Relaxed structures: R-3m Bi4Se3(0001) on P63/mmc Zr(0001)

4 cells of Bi4Se3(0001) on 7 of Zr(0001), with [2-1-10] along [5-4-10]; the film is strained by +0.1% and +0.1% in the plane and +0.0% along its normal. The learned potential PET-MAD placed the film on the substrate, for up to three pairs of terminations. DFT then relaxed up to 6 Å on each side of the interface, with the rest of the substrate held and the rest of the film rigid, and the same atoms of each slab alone.

The interface (16 Bi, 12 Se and 35 Zr atoms), relaxed in r2SCAN+rVV10:
63
Lattice="-1.6182 8.4082 0 -6.4726 -5.6055 0 0 0 38.4" pbc="T T F"
Zr -6.484 -1.869 7.451
Zr -3.248 -1.869 7.451
Zr -4.866 0.934 7.451
Zr -1.63 0.934 7.451
Zr -6.484 3.737 7.451
Zr -3.248 3.737 7.451
Zr -1.63 6.539 7.451
Zr -6.472 -3.739 9.878
Zr -4.854 -0.936 9.878
Zr -1.617 -0.936 9.878
Zr -6.472 1.866 9.878
Zr -3.236 1.866 9.878
Zr -4.854 4.669 9.878
Zr -1.617 4.669 9.878
Zr -6.473 -1.868 12.486
Zr -3.236 -1.868 12.486
Zr -4.854 0.934 12.486
Zr -1.618 0.934 12.486
Zr -6.473 3.737 12.486
Zr -3.236 3.737 12.486
Zr -1.618 6.54 12.486
Zr -3.202 1.858 15.045
Zr -4.867 4.679 15.049
Zr -1.592 4.687 15.05
Zr -6.479 -3.736 15.091
Zr -4.883 -0.917 15.073
Zr -1.614 -0.943 15.093
Zr -6.461 1.904 15.077
Zr -4.788 0.965 17.547
Zr -3.237 3.738 17.529
Zr -6.496 -1.915 17.602
Zr -3.298 -1.865 17.56
Zr -1.645 0.877 17.634
Zr -6.448 3.768 17.597
Zr -1.559 6.517 17.608
Se -6.282 -0.045 19.531
Se -3.285 5.638 19.488
Se -1.723 2.737 19.583
Se -8.001 2.78 19.567
Bi -4.73 2.949 20.24
Bi -4.953 -2.806 20.295
Bi -3.302 -0.143 20.301
Bi -1.564 6.33 22.142
Se -6.458 -1.093 23.416
Se -7.231 3.005 23.411
Se -3.938 5.88 23.421
Se -3.173 1.679 23.603
Bi -4.799 -3.013 25.226
Bi -1.562 -0.21 25.226
Bi -5.608 1.191 25.226
Bi -2.371 3.994 25.226
Se -3.99 -0.676 26.724
Se -0.754 2.127 26.724
Se -4.799 3.528 26.724
Se -1.563 6.331 26.724
Bi -6.415 -1.145 29.313
Bi -3.179 1.658 29.313
Bi -7.224 3.059 29.313
Bi -3.988 5.862 29.313
Bi -4.798 -3.014 31.057
Bi -1.562 -0.212 31.057
Bi -5.607 1.19 31.057
Bi -2.371 3.992 31.057

The strained slab of R-3m Bi4Se3(0001) alone (16 Bi and 12 Se atoms), relaxed in r2SCAN+rVV10:
28
Lattice="-1.6182 8.4082 0 -6.4726 -5.6055 0 0 0 25.6" pbc="T T F"
Se -4.806 -2.994 7.276
Se -1.57 -0.191 7.276
Se -5.615 1.21 7.276
Se -2.379 4.013 7.276
Bi -3.994 -0.65 8.74
Bi -0.758 2.152 8.74
Bi -4.803 3.554 8.74
Bi -1.567 6.357 8.74
Se -6.426 -1.13 10.625
Se -3.19 1.673 10.625
Se -7.235 3.075 10.625
Se -3.999 5.877 10.625
Bi -4.805 -2.989 12.47
Bi -1.568 -0.187 12.47
Bi -5.614 1.215 12.47
Bi -2.377 4.017 12.47
Se -3.996 -0.652 13.967
Se -0.76 2.15 13.967
Se -4.805 3.552 13.967
Se -1.569 6.354 13.967
Bi -6.421 -1.121 16.557
Bi -3.185 1.682 16.557
Bi -7.23 3.083 16.557
Bi -3.994 5.886 16.557
Bi -4.804 -2.991 18.301
Bi -1.568 -0.188 18.301
Bi -5.613 1.214 18.301
Bi -2.377 4.016 18.301

The interface (16 Bi, 12 Se and 35 Zr atoms), relaxed in r2SCAN+rVV10:
63
Lattice="-1.6182 8.4082 0 -6.4726 -5.6055 0 0 0 38.4" pbc="T T F"
Zr -6.484 -1.869 7.408
Zr -3.248 -1.869 7.408
Zr -4.866 0.934 7.408
Zr -1.63 0.934 7.408
Zr -6.484 3.737 7.408
Zr -3.248 3.737 7.408
Zr -1.63 6.539 7.408
Zr -6.472 -3.739 9.835
Zr -4.854 -0.936 9.835
Zr -1.617 -0.936 9.835
Zr -6.472 1.866 9.835
Zr -3.236 1.866 9.835
Zr -4.854 4.669 9.835
Zr -1.617 4.669 9.835
Zr -6.473 -1.868 12.443
Zr -3.236 -1.868 12.443
Zr -4.854 0.934 12.443
Zr -1.618 0.934 12.443
Zr -6.473 3.737 12.443
Zr -3.236 3.737 12.443
Zr -1.618 6.54 12.443
Zr -1.712 -0.89 14.984
Zr -6.395 1.91 15.01
Zr -3.226 1.897 14.997
Zr -1.611 4.575 14.983
Zr -6.456 -3.768 15.103
Zr -4.848 -0.933 15.106
Zr -4.834 4.693 15.096
Zr -1.631 6.52 17.236
Zr -1.668 0.864 17.492
Zr -4.809 0.962 17.523
Zr -3.197 3.703 17.535
Zr -6.433 -1.815 17.579
Zr -6.505 3.716 17.615
Zr -3.194 -1.958 17.676
Bi -0.728 2.136 20.096
Bi -4.263 -0.471 20.165
Bi -4.75 3.824 20.17
Bi -1.666 6.539 20.16
Bi -6.694 -1.133 21.947
Bi -3.183 1.834 21.944
Bi -2.505 -2.15 21.987
Bi -7.096 3.229 21.993
Se -1.577 0.079 24.412
Se -5.628 1.444 24.393
Se -2.452 4.289 24.424
Se -4.836 -2.729 24.461
Bi -4.028 -0.399 25.969
Bi -0.792 2.403 25.969
Bi -4.837 3.805 25.969
Bi -1.601 6.607 25.969
Se -6.458 -0.862 27.788
Se -3.221 1.941 27.788
Se -7.267 3.342 27.788
Se -4.03 6.145 27.788
Bi -4.842 -2.727 29.678
Bi -1.606 0.076 29.678
Bi -5.651 1.477 29.678
Bi -2.415 4.28 29.678
Se -4.033 -0.394 31.138
Se -0.797 2.409 31.138
Se -4.842 3.811 31.138
Se -1.606 6.613 31.138

The strained slab of R-3m Bi4Se3(0001) alone (16 Bi and 12 Se atoms), relaxed in r2SCAN+rVV10:
28
Lattice="-1.6182 8.4082 0 -6.4726 -5.6055 0 0 0 25.6" pbc="T T F"
Bi -4.059 -0.485 7.325
Bi -0.823 2.318 7.325
Bi -4.868 3.719 7.325
Bi -1.631 6.522 7.325
Bi -6.485 -0.95 9.036
Bi -3.249 1.853 9.035
Bi -7.294 3.255 9.035
Bi -4.058 6.057 9.035
Se -4.856 -2.79 11.62
Se -1.62 0.012 11.62
Se -5.666 1.414 11.62
Se -2.429 4.216 11.62
Bi -4.047 -0.457 13.133
Bi -0.81 2.346 13.133
Bi -4.856 3.747 13.133
Bi -1.619 6.55 13.133
Se -6.476 -0.919 14.952
Se -3.24 1.883 14.952
Se -7.285 3.285 14.952
Se -4.049 6.087 14.952
Bi -4.86 -2.784 16.843
Bi -1.624 0.019 16.843
Bi -5.67 1.42 16.843
Bi -2.433 4.223 16.843
Se -4.052 -0.451 18.302
Se -0.815 2.352 18.302
Se -4.861 3.753 18.302
Se -1.624 6.556 18.302
